Relaxed point defects in Mg2Mo3O8 (P63mc)

Each is one defect in a periodic cell, named by the atoms that it adds and removes. Nearby atoms may have rearranged, and its site needn't be the most stable one. Unless it was free, the lattice is the bulk crystal's, which may come from another functional.

One interstitial H atom (HMg4Mo6O16, net moment 1 μB), relaxed in r2SCAN+U with the lattice free:
27
Lattice="-2.8807 -5.0345 -0.0246 -5.7722 0.0062 -0.0411 -0.054 -0.0123 -9.9447" pbc="T T T"
Mg -5.913 -3.327 -9.838
H -3.735 -4.58 -9.62
O -4.296 -4.252 -8.863
O -7.212 -4.239 -8.657
O -5.811 -1.7 -8.638
O -2.921 -1.674 -8.511
Mo -4.568 -0.746 -7.478
Mo -2.92 -3.487 -7.425
Mo -1.305 -0.791 -7.4
O -4.288 -2.372 -6.255
O -2.917 -0.079 -6.334
O -1.57 -2.395 -6.21
O -2.922 -5.003 -6.042
Mg -5.806 -3.341 -5.529
Mg -2.953 -1.624 -4.859
O -5.838 -3.299 -3.55
O -2.946 -3.299 -3.637
O -4.386 -0.776 -3.633
O -1.519 -0.786 -3.624
Mo -7.467 -4.24 -2.514
Mo -4.222 -4.247 -2.51
Mo -5.85 -1.41 -2.503
O -5.845 -4.85 -1.365
O -7.187 -2.526 -1.364
O -4.517 -2.531 -1.355
O -2.978 -4.984 -1.061
Mg -2.979 -1.613 -0.526
